Relaxed structures: Fm-3m Cu(111) on P-3m1 SrMg2Sb2(0001)

13 cells of Cu(111) on 4 of SrMg2Sb2(0001), with [4-1-3] along [11-20]; the film is strained by +3.6% and +3.6% in the plane and −2.3% along its normal. The learned potential PET-MAD placed the film on the substrate, for up to three pairs of terminations. DFT then relaxed up to 6 Å on each side of the interface, with the rest of the substrate held and the rest of the film rigid, and the same atoms of each slab alone.

The interface (Cu78Mg24Sb24Sr12), relaxed in r2SCAN+rVV10:
138
Lattice="9.4272 0 0 -4.7136 8.1642 0 0 0 46.08" pbc="T T F"
Mg 2.353 1.365 6.59
Mg 7.067 1.365 6.59
Mg -0.004 5.447 6.59
Mg 4.71 5.447 6.59
Sb -0.002 2.724 7.145
Sb 4.712 2.724 7.145
Sb -2.359 6.806 7.145
Sb 2.355 6.806 7.145
Sr 0.002 0.002 9.252
Sr 4.716 0.002 9.252
Sr -2.354 4.084 9.252
Sr 2.359 4.084 9.252
Sb 2.357 1.361 11.243
Sb 7.07 1.361 11.243
Sb 0 5.443 11.243
Sb 4.714 5.443 11.243
Mg 0 2.721 12.139
Mg 4.714 2.721 12.139
Mg -2.357 6.803 12.139
Mg 2.357 6.803 12.139
Mg 2.357 1.361 14.143
Mg 7.07 1.361 14.143
Mg 0 5.443 14.143
Mg 4.714 5.443 14.143
Sb 0 2.721 15.039
Sb 4.714 2.721 15.039
Sb -2.357 6.803 15.039
Sb 2.357 6.803 15.039
Sr 0 0 17.053
Sr 4.714 0 17.053
Sr -2.357 4.082 17.053
Sr 2.357 4.082 17.053
Sb 2.357 1.361 19.067
Sb 7.07 1.361 19.067
Sb 0 5.443 19.067
Sb 4.714 5.443 19.067
Mg 0 2.721 19.963
Mg 4.714 2.721 19.963
Mg -2.357 6.803 19.963
Mg 2.357 6.803 19.963
Mg 2.357 1.361 21.967
Mg 7.07 1.361 21.967
Mg 0 5.443 21.967
Mg 4.714 5.443 21.967
Sb 0 2.721 22.864
Sb 4.714 2.721 22.864
Sb -2.357 6.803 22.864
Sb 2.357 6.803 22.864
Sr 4.729 0.005 24.835
Sr 9.403 0 24.823
Sr -2.345 4.098 24.849
Sr 2.366 4.079 24.822
Sb 2.303 1.25 26.79
Sb 0.138 5.459 26.909
Sb 4.72 5.451 26.92
Sb 6.996 1.505 26.982
Mg 0.043 2.721 27.495
Mg 4.506 2.748 27.51
Mg -2.281 6.687 27.518
Mg 2.453 6.942 27.508
Cu 2.822 1.78 29.486
Cu 6.072 4.919 29.533
Cu -0.832 5.511 29.521
Cu 7.178 0.481 29.558
Cu -1.547 2.992 29.617
Cu 3.557 4.296 29.575
Cu 4.286 6.772 29.555
Cu -0.1 8.028 29.646
Cu 0.289 1.134 29.657
Cu 1.022 3.656 29.7
Cu 1.651 6.093 29.719
Cu 5.437 2.336 29.754
Cu -2.649 7.494 29.809
Cu 3.222 0.346 31.647
Cu 5.757 0.867 31.642
Cu 8.244 1.547 31.615
Cu 1.396 2.149 31.613
Cu 3.895 2.806 31.565
Cu 6.465 3.469 31.617
Cu -0.448 4.066 31.598
Cu 2.137 4.673 31.638
Cu 4.651 5.314 31.605
Cu -2.248 5.909 31.586
Cu 0.238 6.553 31.635
Cu 2.829 7.189 31.567
Cu -4.127 7.825 31.643
Cu 8.615 0.082 33.615
Cu 1.737 0.703 33.609
Cu 4.305 1.352 33.616
Cu 6.823 1.98 33.603
Cu -0.059 2.591 33.6
Cu 2.483 3.21 33.611
Cu 5.005 3.846 33.594
Cu -1.869 4.487 33.619
Cu 0.669 5.094 33.6
Cu 3.207 5.745 33.604
Cu 5.746 6.357 33.604
Cu -1.167 6.992 33.608
Cu 1.389 7.596 33.615
Cu 7.199 0.508 35.604
Cu 0.31 1.136 35.604
Cu 2.848 1.764 35.604
Cu 5.386 2.392 35.604
Cu -1.503 3.02 35.604
Cu 1.035 3.648 35.604
Cu 3.573 4.276 35.604
Cu 6.112 4.904 35.604
Cu -0.778 5.532 35.604
Cu 1.761 6.16 35.604
Cu 4.299 6.788 35.604
Cu -2.59 7.416 35.604
Cu -0.052 8.044 35.604
Cu 3.214 0.294 37.593
Cu 5.753 0.922 37.593
Cu 8.29 1.55 37.593
Cu 1.401 2.178 37.593
Cu 3.939 2.806 37.593
Cu 6.478 3.434 37.593
Cu -0.411 4.062 37.593
Cu 2.127 4.69 37.593
Cu 4.665 5.318 37.593
Cu -2.224 5.946 37.593
Cu 0.314 6.574 37.593
Cu 2.852 7.202 37.593
Cu -4.037 7.83 37.593
Cu 8.653 0.086 39.567
Cu 1.764 0.714 39.567
Cu 4.302 1.342 39.567
Cu 6.84 1.97 39.567
Cu -0.049 2.598 39.567
Cu 2.489 3.226 39.567
Cu 5.027 3.854 39.567
Cu -1.862 4.482 39.567
Cu 0.676 5.11 39.567
Cu 3.214 5.738 39.567
Cu -3.675 6.366 39.567
Cu -1.137 6.994 39.567
Cu 1.401 7.622 39.567

The strained slab of Fm-3m Cu(111) alone (Cu78), relaxed in r2SCAN+rVV10:
78
Lattice="9.4272 0 0 -4.7136 8.1642 0 0 0 23.04" pbc="T T F"
Cu 7.181 0.507 6.565
Cu 0.292 1.135 6.565
Cu 2.83 1.763 6.565
Cu 5.369 2.391 6.565
Cu -1.521 3.019 6.565
Cu 1.018 3.647 6.565
Cu 3.556 4.276 6.565
Cu 6.094 4.904 6.565
Cu -0.795 5.532 6.565
Cu 1.743 6.16 6.565
Cu 4.281 6.787 6.565
Cu -2.608 7.415 6.565
Cu -0.07 8.043 6.565
Cu 3.192 0.299 8.537
Cu 5.731 0.927 8.537
Cu 8.269 1.555 8.537
Cu 1.379 2.183 8.537
Cu 3.918 2.811 8.537
Cu 6.456 3.439 8.537
Cu -0.433 4.067 8.537
Cu 2.105 4.695 8.537
Cu 4.643 5.323 8.537
Cu -2.246 5.951 8.537
Cu 0.292 6.579 8.537
Cu 2.83 7.207 8.537
Cu -4.059 7.835 8.537
Cu 8.63 0.091 10.525
Cu 1.741 0.719 10.525
Cu 4.279 1.347 10.525
Cu 6.818 1.975 10.525
Cu -0.071 2.603 10.525
Cu 2.467 3.231 10.525
Cu 5.005 3.859 10.525
Cu -1.884 4.487 10.525
Cu 0.654 5.115 10.525
Cu 3.192 5.744 10.525
Cu 5.73 6.372 10.525
Cu -1.159 7 10.525
Cu 1.379 7.628 10.525
Cu 7.18 0.511 12.512
Cu 0.291 1.139 12.512
Cu 2.829 1.768 12.512
Cu 5.367 2.396 12.512
Cu -1.522 3.023 12.512
Cu 1.016 3.651 12.512
Cu 3.554 4.28 12.512
Cu 6.092 4.908 12.512
Cu -0.797 5.536 12.512
Cu 1.741 6.164 12.512
Cu 4.279 6.792 12.512
Cu -2.61 7.42 12.512
Cu -0.072 8.048 12.512
Cu 3.195 0.298 14.502
Cu 5.733 0.926 14.502
Cu 8.271 1.554 14.502
Cu 1.382 2.182 14.502
Cu 3.92 2.81 14.502
Cu 6.458 3.438 14.502
Cu -0.431 4.066 14.502
Cu 2.107 4.694 14.502
Cu 4.645 5.322 14.502
Cu -2.244 5.95 14.502
Cu 0.294 6.578 14.502
Cu 2.832 7.206 14.502
Cu -4.057 7.834 14.502
Cu 8.634 0.089 16.475
Cu 1.744 0.717 16.475
Cu 4.283 1.345 16.475
Cu 6.821 1.973 16.475
Cu -0.068 2.601 16.475
Cu 2.47 3.229 16.475
Cu 5.008 3.857 16.475
Cu -1.881 4.485 16.475
Cu 0.657 5.113 16.475
Cu 3.195 5.741 16.475
Cu 5.733 6.37 16.475
Cu -1.156 6.998 16.475
Cu 1.382 7.626 16.475
